Relaxed structures from a DFT study of the aqueous cleavage of the Ge-Si bond of GeH(OH)2-SiH3 (a cluster model of SiGe) by HF; 3 further explicit waters

They can include metastable forms and fragments. Learned potentials proposed many of the starting structures.

The reactants' complex (1 F, 1 Ge, 13 H, 5 O and 1 Si atoms, singlet), relaxed in B3LYP-D4 in a continuum of water:
21
pbc="F F F"
O -0.549 -1.483 0.169
Ge 1.147 -0.763 0.201
O 0.921 0.957 0.738
Si 2.058 -0.683 -2.011
F -1.748 -1.364 2.249
O -0.775 2.179 -1.036
O -0.371 0.863 3.161
O -1.939 -0.195 -1.721
H -1.105 -1.073 -0.556
H 1.819 -1.558 1.329
H 0.524 0.988 1.645
H 2.034 -2.051 -2.58
H 1.23 0.235 -2.826
H 3.452 -0.185 -1.925
H -1.248 -1.43 1.347
H -1.375 2.772 -0.56
H -0.162 1.82 -0.346
H 0.199 0.628 3.909
H -0.895 0.056 2.978
H -1.567 0.708 -1.548
H -1.65 -0.422 -2.618

The products' complex (1 F, 1 Ge, 13 H, 5 O and 1 Si atoms, singlet), relaxed in B3LYP-D4 in a continuum of water:
21
pbc="F F F"
O -1.362 -1.18 1.224
Ge -1.112 0.518 1.634
O 0.331 1.233 0.909
Si 2.761 -1.114 1.478
F -2.484 1.374 0.83
O 0.224 0.785 -1.782
O -0.456 -1.811 -1.241
O -2.227 1.939 -1.901
H -1.031 -1.426 0.314
H -1.226 0.794 3.119
H 1.768 -1.117 2.578
H 2.105 -1.479 0.201
H 3.819 -2.112 1.78
H 3.385 0.227 1.362
H -2.882 1.433 -2.407
H 0.864 1.122 -2.426
H 0.39 1.08 -0.07
H -0.133 -0.926 -1.536
H 0.347 -2.344 -1.132
H -2.444 1.765 -0.964
H -0.638 1.239 -1.969

An intermediate (1 F, 1 Ge, 13 H, 5 O and 1 Si atoms, singlet), relaxed in B3LYP-D4 in a continuum of water:
21
pbc="F F F"
O 1.303 0.552 0.001
Ge 0.567 -0.382 -1.404
O -1.152 -0.802 0.15
Si 0.804 -2.756 -1.291
F 1.945 0.05 -2.574
O 0.548 -0.661 2.364
O -0.153 2.769 0.723
O -2.536 1.533 0.214
H 2.235 0.754 -0.184
H -0.54 0.427 -2.083
H -0.75 -0.866 1.046
H 2.004 -3.185 -2.05
H 0.942 -3.141 0.134
H -0.409 -3.38 -1.87
H -1.735 2.08 0.418
H 0.3 0.001 3.027
H 0.984 -0.151 1.643
H 0.066 3.496 0.121
H 0.427 2.019 0.443
H -1.731 0.004 0.188
H -3.119 1.639 0.981

An intermediate (1 F, 1 Ge, 13 H, 5 O and 1 Si atoms, singlet), relaxed in B3LYP-D4 in a continuum of water:
21
pbc="F F F"
O -0.718 1.959 -0.057
Ge -0.821 0.121 0.454
O -0.564 -0.404 -1.324
Si -3.061 -0.204 1.209
F -0.516 -1.925 0.808
O 1.95 -0.234 -1.542
O 1.87 2.209 -0.759
O 2.074 -2.055 0.287
H -1.368 2.214 -0.73
H 0.432 0.281 1.324
H -0.755 -1.355 -1.385
H -3.858 1.044 1.082
H -3.69 -1.271 0.39
H -3.04 -0.625 2.632
H 1.11 -2.07 0.544
H 2.067 0.725 -1.188
H 0.913 -0.315 -1.603
H 2.359 2.439 0.046
H 0.903 2.216 -0.497
H 2.156 -0.898 -0.791
H 2.556 -1.851 1.103

An intermediate (1 F, 1 Ge, 13 H, 5 O and 1 Si atoms, singlet), relaxed in B3LYP-D4 in a continuum of water:
21
pbc="F F F"
O 2.445 -0.066 0.75
Ge 1.393 -0.731 2.04
O -0.255 -0.706 1.404
Si -1.577 2.12 0.844
F 1.448 0.503 3.321
O -2.309 -0.038 -2.046
O -0.548 -1.607 -1.009
O 1.789 -0.928 -1.781
H 3.392 -0.12 0.967
H 1.843 -2.055 2.634
H -0.672 0.268 1.273
H -0.715 3.355 0.63
H -2.655 2.746 1.715
H -2.34 2.193 -0.482
H -2.075 0.272 -2.936
H -2.317 0.768 -1.489
H -1.237 -0.991 -1.453
H 0.38 -1.378 -1.402
H -0.482 -1.315 -0.032
H 2.356 -1.672 -2.039
H 2.137 -0.618 -0.909
